Relaxed surfaces of IrTa8 (R-3)

Miller indices refer to the conventional cell with roughly a = 8.0 Å, c = 8.5 Å. A slab's termination, or an adsorbate's site, needn't be the most stable one. Unless it was free, the lattice is the bulk crystal's, which may come from another functional.

A (10-10) slab (5 Ir and 40 Ta atoms), relaxed in r2SCAN:
45
Lattice="8.0137 0 0 0 8.4672 0 0 0 24.2079" pbc="T T F"
Ta 3.976 0.025 7.544
Ta 6.672 0.941 7.539
Ta 1.355 1.869 7.525
Ta 6.644 3.762 7.497
Ta 1.308 4.711 7.549
Ta 4.051 5.582 7.542
Ta 6.699 6.587 7.521
Ta 1.356 7.492 7.49
Ir 4.007 2.822 7.742
Ta 2.647 0.906 9.816
Ta 5.355 1.884 9.777
Ta 0.002 2.836 9.78
Ta 2.679 3.748 9.786
Ta 5.394 4.741 9.805
Ir 0.005 5.643 9.779
Ta 2.661 6.565 9.759
Ta 5.312 7.541 9.794
Ta 8.003 8.438 9.785
Ir 4.007 0 12.104
Ta 6.665 0.935 12.099
Ta 1.313 1.889 12.1
Ta 4.008 2.8 12.106
Ta 6.675 3.756 12.121
Ta 1.338 4.711 12.087
Ta 4.006 5.668 12.101
Ta 6.7 6.578 12.108
Ta 1.349 7.532 12.109
Ta 0.01 0.03 14.422
Ta 2.702 0.927 14.414
Ta 5.353 1.902 14.449
Ir 8.009 2.824 14.429
Ta 2.62 3.727 14.403
Ta 5.334 4.719 14.422
Ta 8.012 5.632 14.427
Ta 2.659 6.583 14.431
Ta 5.367 7.562 14.392
Ir 4.006 5.646 16.466
Ta 6.658 0.975 16.718
Ta 1.315 1.88 16.687
Ta 3.963 2.885 16.666
Ta 6.705 3.756 16.659
Ta 1.37 4.706 16.711
Ta 6.659 6.598 16.683
Ta 1.342 7.526 16.669
Ta 4.037 8.442 16.664

A (2-1-13) slab (5 Ir and 40 Ta atoms), relaxed in r2SCAN:
45
Lattice="5.4196 0 0 -0.5051 12.5521 0 0 0 24.1686" pbc="T T F"
Ta 1.471 0.676 7.508
Ta 4.437 2.14 7.536
Ta 1.869 3.497 7.547
Ta 2.529 6.295 7.52
Ta -0.035 7.597 7.492
Ta 2.918 9.062 7.515
Ta 0.418 10.427 7.522
Ta 3.435 11.853 7.482
Ir 4.903 4.892 7.717
Ta 1.977 11.145 9.745
Ta 4.898 12.521 9.742
Ta 2.947 1.391 9.781
Ta 0.479 2.755 9.819
Ta 3.42 4.187 9.77
Ta 0.964 5.586 9.772
Ta 3.907 7.026 9.796
Ta 1.416 8.368 9.759
Ir 4.408 9.756 9.759
Ta 1.419 0.677 12.068
Ir 4.41 2.081 12.084
Ta 1.98 3.486 12.101
Ta 4.907 4.847 12.095
Ta 2.45 6.273 12.113
Ta -0.016 7.641 12.096
Ta 2.911 9.073 12.073
Ta 0.445 10.442 12.055
Ta 3.407 11.868 12.074
Ta 2.92 1.408 14.349
Ta 0.453 2.772 14.387
Ta 3.416 4.194 14.426
Ta 0.917 5.57 14.423
Ir 3.906 6.958 14.41
Ta 1.478 8.347 14.41
Ta 4.407 9.688 14.372
Ta 1.931 11.129 14.397
Ta 4.894 12.528 14.398
Ir 3.411 11.823 16.452
Ta 1.53 0.665 16.622
Ta 4.382 2.023 16.632
Ta 2.476 6.288 16.647
Ta 0.365 10.42 16.649
Ta 1.929 3.487 16.661
Ta 4.879 4.862 16.687
Ta -0.024 7.653 16.653
Ta 2.929 9.118 16.677

A (10-11) slab (3 Ir and 24 Ta atoms), relaxed in r2SCAN with the first 11 atoms held:
27
Lattice="5.4196 0 0 -0.5051 5.396 0 0 0 30.3985" pbc="T T F"
Ta 2.477 0.704 12.214
Ir 4.41 4.841 12.817
Ta 1.427 3.583 13.421
Ta 3.91 2.347 14.007
Ta 0.955 1.049 14.595
Ta 2.929 5.205 15.177
Ta -0.035 3.924 15.826
Ta 2.444 2.684 16.407
Ta 4.909 1.386 16.995
Ta 1.972 0.149 17.581
Ir 3.904 4.287 18.185
Ir 4.911 5.305 7.804
Ta 1.895 4.264 8.103
Ta 4.418 2.913 8.591
Ta 1.489 1.648 9.169
Ta 3.94 0.37 9.823
Ta 0.492 4.474 10.464
Ta 2.948 3.238 11.014
Ta -0.016 1.942 11.611
Ta 0.914 3.005 18.793
Ta 3.428 1.79 19.393
Ta 0.461 0.471 19.985
Ta 2.436 4.624 20.52
Ta 4.911 3.339 21.252
Ta 1.973 2.084 21.792
Ta 4.447 0.711 22.305
Ta 1.068 4.957 22.764

A (11-20) slab (3 Ir and 24 Ta atoms), relaxed in r2SCAN with the first 9 atoms held:
27
Lattice="5.4196 0 0 -1.0101 7.2284 0 0 0 25.6101" pbc="T T F"
Ta 3.454 1.221 11.457
Ir -0.505 3.614 11.457
Ta 0.955 6.008 11.457
Ta 0.5 0.787 12.814
Ta 1.932 3.22 12.796
Ta 3.434 5.609 12.767
Ta 2.982 0.395 14.125
Ta 4.415 2.827 14.106
Ta 0.47 5.233 14.153
Ta 1.364 2.247 7.597
Ta 2.877 4.749 7.575
Ir 4.326 7.117 7.766
Ta 3.95 2.001 8.702
Ta 0.014 4.415 8.747
Ta 1.391 6.847 8.734
Ta 2.467 4.006 10.095
Ta 3.888 6.415 10.111
Ta 0.971 1.631 10.171
Ir 0.002 0.012 15.431
Ta 2.953 4.834 15.444
Ta 1.476 2.387 15.466
Ta 3.929 1.981 16.859
Ta -0.04 4.368 16.866
Ta 1.442 6.796 16.862
Ta 4.045 6.686 17.898
Ta 2.56 4.217 18
Ta 1.196 1.818 18.076

A (0001) slab (4 Ir and 32 Ta atoms), relaxed in r2SCAN:
36
Lattice="8.0137 0 0 4.0068 6.94 0 0 0 25.2321" pbc="T T F"
Ta 6.758 2.192 7.721
Ta 10.75 4.757 7.721
Ta 6.533 6.932 7.721
Ta 4.007 2.313 8.37
Ta 8.014 4.627 8.432
Ir 0 0 8.603
Ta 5.31 0.014 9.203
Ta 1.364 2.334 9.203
Ta 5.346 4.591 9.203
Ta 6.686 2.326 10.327
Ta 10.67 4.627 10.327
Ta 6.685 6.927 10.327
Ta 0 0 11.219
Ta 4.007 2.313 11.212
Ir 8.014 4.627 11.179
Ta 9.348 2.312 12.109
Ta 5.342 4.628 12.109
Ta 9.351 6.939 12.109
Ta 2.67 0.001 13.123
Ta 6.678 2.312 13.123
Ta 2.673 4.628 13.123
Ta 0 0 14.013
Ta 8.014 4.627 14.02
Ir 4.007 2.313 14.053
Ta 5.335 0.013 14.905
Ta 1.35 2.313 14.905
Ta 5.335 4.614 14.905
Ta 6.674 2.349 16.029
Ta 10.656 4.606 16.029
Ta 6.711 6.926 16.029
Ir 0 0 16.629
Ta 4.007 2.313 16.801
Ta 8.014 4.627 16.862
Ta 5.488 0.008 17.511
Ta 1.27 2.184 17.511
Ta 5.263 4.748 17.511

A (01-12) slab (3 Ir and 24 Ta atoms), relaxed in r2SCAN:
27
Lattice="5.4196 0 0 0 8.0137 0 0 0 25.3664" pbc="T T F"
Ta 4.064 6.736 7.661
Ta 1.493 7.995 7.966
Ta 4.407 1.343 8.299
Ta 1.86 2.644 8.688
Ir 4.917 3.904 9.214
Ta 2.513 5.339 9.381
Ta 5.417 6.63 9.871
Ta 2.967 7.994 10.281
Ta 0.482 1.29 10.697
Ta 3.419 2.678 11.04
Ta 0.976 3.993 11.447
Ta 3.909 5.361 11.916
Ta 1.42 6.671 12.281
Ir 4.41 0 12.683
Ta 1.979 1.343 13.085
Ta 4.91 2.652 13.45
Ta 2.423 4.021 13.92
Ta 5.4 5.335 14.327
Ta 2.918 6.724 14.669
Ta 0.432 0.02 15.085
Ta 3.402 1.384 15.495
Ta 0.886 2.675 15.986
Ir 3.902 4.109 16.152
Ta 1.539 5.37 16.678
Ta 4.412 6.671 17.067
Ta 1.907 0.018 17.401
Ta 4.755 1.278 17.706

A (3-1-21) slab (5 Ir and 40 Ta atoms), relaxed in r2SCAN:
45
Lattice="5.4196 0 0 1.5152 11.5593 0 0 0 27.1483" pbc="T T F"
Ta 3.598 4.902 7.701
Ta 3.544 0.281 8.014
Ta 5.071 7.305 8.166
Ta 5.082 2.614 8.39
Ta 0.975 4.99 8.816
Ir 6.418 9.585 8.819
Ta 0.933 0.283 9.09
Ta 2.471 7.305 9.309
Ta 2.499 2.691 9.506
Ta 4.015 9.64 9.859
Ta 3.981 5.037 10.268
Ta 3.937 0.485 10.565
Ta 5.435 7.365 10.847
Ir 5.429 2.781 11.044
Ta 1.52 9.737 11.33
Ta 1.501 5.075 11.594
Ta 1.458 0.541 11.888
Ta 2.934 7.476 12.172
Ta 2.977 2.861 12.448
Ta 4.457 9.809 12.751
Ta 4.456 5.23 13.015
Ta 4.418 0.6 13.299
Ir 5.925 7.557 13.574
Ta 0.497 2.954 13.849
Ta 1.974 9.884 14.134
Ta 1.973 5.305 14.398
Ta 1.938 0.693 14.7
Ta 3.496 7.638 14.977
Ta 3.457 3.014 15.26
Ta 4.928 10.038 15.554
Ta 4.909 5.376 15.818
Ir 4.905 0.773 16.104
Ta 6.414 7.749 16.302
Ta 0.978 3.07 16.583
Ta 2.449 10.077 16.88
Ta 2.415 5.474 17.289
Ta 2.416 0.864 17.642
Ta 3.958 7.809 17.84
Ta 3.982 3.271 18.059
Ir 5.431 5.529 18.329
Ta 5.455 10.123 18.332
Ta 5.252 0.941 18.758
Ta 1.359 7.809 18.982
Ta 1.37 3.274 19.134
Ta 2.831 10.211 19.447
